Relaxed structures from a DFT study of Hf(NH)I3 adsorbed on Hf/N-terminated HfN(100)

They can include metastable forms and reference structures, such as a clean host or a free molecule. Learned potentials proposed many of the starting structures, and made any amorphous part.

A slab (HHf41I3N41), relaxed in rev-vdW-DF2 with the first 40 atoms held:
86
Lattice="10.1277 0 0 0 10.1277 0 0 0 22.5" pbc="T T F"
N 0.01 0 6
Hf 5.074 0 6
N 3.048 1.013 6
Hf 8.112 1.013 6
Hf 1.023 2.026 6
N 6.087 2.026 6
Hf 4.061 3.038 6
N 9.125 3.038 6
N 2.035 4.051 6
Hf 7.099 4.051 6
Hf 0.01 5.064 6
N 5.074 5.064 6
Hf 3.048 6.077 6
N 8.112 6.077 6
N 1.023 7.089 6
Hf 6.087 7.089 6
N 4.061 8.102 6
Hf 9.125 8.102 6
Hf 2.035 9.115 6
N 7.099 9.115 6
Hf 0.01 0 8.265
N 5.074 0 8.265
Hf 3.048 1.013 8.265
N 8.112 1.013 8.265
N 1.023 2.026 8.265
Hf 6.087 2.026 8.265
N 4.061 3.038 8.265
Hf 9.125 3.038 8.265
Hf 2.035 4.051 8.265
N 7.099 4.051 8.265
N 0.01 5.064 8.265
Hf 5.074 5.064 8.265
N 3.048 6.077 8.265
Hf 8.112 6.077 8.265
Hf 1.023 7.089 8.265
N 6.087 7.089 8.265
Hf 4.061 8.102 8.265
N 9.125 8.102 8.265
N 2.035 9.115 8.265
Hf 7.099 9.115 8.265
Hf 5.059 0.015 10.515
Hf 8.146 1.03 10.518
Hf 4.029 3.03 10.521
Hf 7.117 4.035 10.518
Hf 0.014 5.025 10.518
Hf 3.038 6.064 10.513
Hf 6.088 7.089 10.511
Hf 9.137 8.114 10.513
Hf 2.025 9.15 10.519
N 0.012 0.005 10.563
N 3.042 1.019 10.57
N 6.086 2.026 10.569
N 9.12 3.038 10.572
N 2.031 4.049 10.562
N 5.074 5.059 10.564
N 8.119 6.074 10.563
N 1.024 7.086 10.571
N 4.055 8.104 10.564
N 7.099 9.124 10.565
Hf 1.016 2.03 10.694
Hf 6.073 2.021 12.707
Hf 5.084 5.071 12.702
Hf 8.105 6.092 12.697
Hf 1.025 7.089 12.706
Hf 4.065 8.1 12.704
Hf 7.093 9.11 12.7
Hf 3.098 0.99 12.834
N 8.085 0.999 12.768
N 4.082 3.05 12.792
Hf 2.081 4.112 12.813
N 7.077 4.062 12.826
N 0 5.09 12.766
N 3.067 6.117 12.777
N 6.085 7.091 12.844
N 9.108 8.062 12.777
N 2.048 9.095 12.79
N 5.111 10.114 12.778
Hf 10.119 10.055 12.813
Hf 9.066 3.065 12.948
N 1.008 2.033 12.958
Hf 0.915 2.082 15.086
N 9.272 2.958 15.052
I 3.531 0.779 15.781
H 8.597 3.267 15.755
I 2.234 4.558 15.772
I 9.868 9.662 15.773

A slab (HHf41I3N41), relaxed in rev-vdW-DF2 with the first 40 atoms held:
86
Lattice="10.1277 0 0 0 10.1277 0 0 0 22.5" pbc="T T F"
N 0.01 0 6
Hf 5.074 0 6
N 3.048 1.013 6
Hf 8.112 1.013 6
Hf 1.023 2.026 6
N 6.087 2.026 6
Hf 4.061 3.038 6
N 9.125 3.038 6
N 2.035 4.051 6
Hf 7.099 4.051 6
Hf 0.01 5.064 6
N 5.074 5.064 6
Hf 3.048 6.077 6
N 8.112 6.077 6
N 1.023 7.089 6
Hf 6.087 7.089 6
N 4.061 8.102 6
Hf 9.125 8.102 6
Hf 2.035 9.115 6
N 7.099 9.115 6
Hf 0.01 0 8.265
N 5.074 0 8.265
Hf 3.048 1.013 8.265
N 8.112 1.013 8.265
N 1.023 2.026 8.265
Hf 6.087 2.026 8.265
N 4.061 3.038 8.265
Hf 9.125 3.038 8.265
Hf 2.035 4.051 8.265
N 7.099 4.051 8.265
N 0.01 5.064 8.265
Hf 5.074 5.064 8.265
N 3.048 6.077 8.265
Hf 8.112 6.077 8.265
Hf 1.023 7.089 8.265
N 6.087 7.089 8.265
Hf 4.061 8.102 8.265
N 9.125 8.102 8.265
N 2.035 9.115 8.265
Hf 7.099 9.115 8.265
Hf 8.113 1.012 10.529
Hf 1.017 2.034 10.535
Hf 4.075 3.063 10.529
Hf 7.095 4.068 10.521
Hf 0.01 5.071 10.513
Hf 3.063 6.071 10.531
N 8.111 6.075 10.541
Hf 6.09 7.069 10.518
Hf 9.123 8.097 10.513
Hf 2.029 9.103 10.526
Hf 5.081 10.125 10.524
N 0.006 0.001 10.565
N 3.05 1.018 10.571
N 6.09 2.026 10.568
N 9.122 3.043 10.594
N 2.039 4.055 10.572
N 5.077 5.066 10.595
N 1.027 7.088 10.595
N 4.061 8.1 10.567
N 7.101 9.11 10.593
Hf 0.01 0.005 12.72
Hf 3.043 1.012 12.708
Hf 6.094 2.014 12.717
N 7.086 4.017 12.73
Hf 2.037 4.056 12.722
N 6.06 7.111 12.725
Hf 4.059 8.113 12.715
N 5.065 0.003 12.826
N 8.11 1.007 12.817
N 1.032 2.034 12.85
N 4.071 3.049 12.834
Hf 9.12 3.049 12.815
N 0.025 5.053 12.764
N 3.069 6.074 12.812
Hf 8.148 6.086 12.765
N 9.13 8.118 12.768
N 2.038 9.124 12.832
Hf 7.099 9.097 12.814
Hf 1.013 7.097 12.852
Hf 5.126 5.082 13.026
N 5.464 5.222 15.124
Hf 7.271 5.802 15.626
H 4.702 5.061 15.797
I 0.561 6.895 15.765
I 8.622 3.226 15.877
I 6.877 8.678 15.881
